Relaxed crystal structures

Sr4Sb2O (I4/mmm), relaxed in PBE:
{"group": "I4/mmm", "cell": {"a": 4.997, "c": 17.379}, "sites": [["Sr", "4c", 0, 0.5, 0], ["Sr", "4e", 0, 0, 0.1687], ["Sb", "4e", 0, 0, 0.362], ["O", "2a", 0, 0, 0]]}
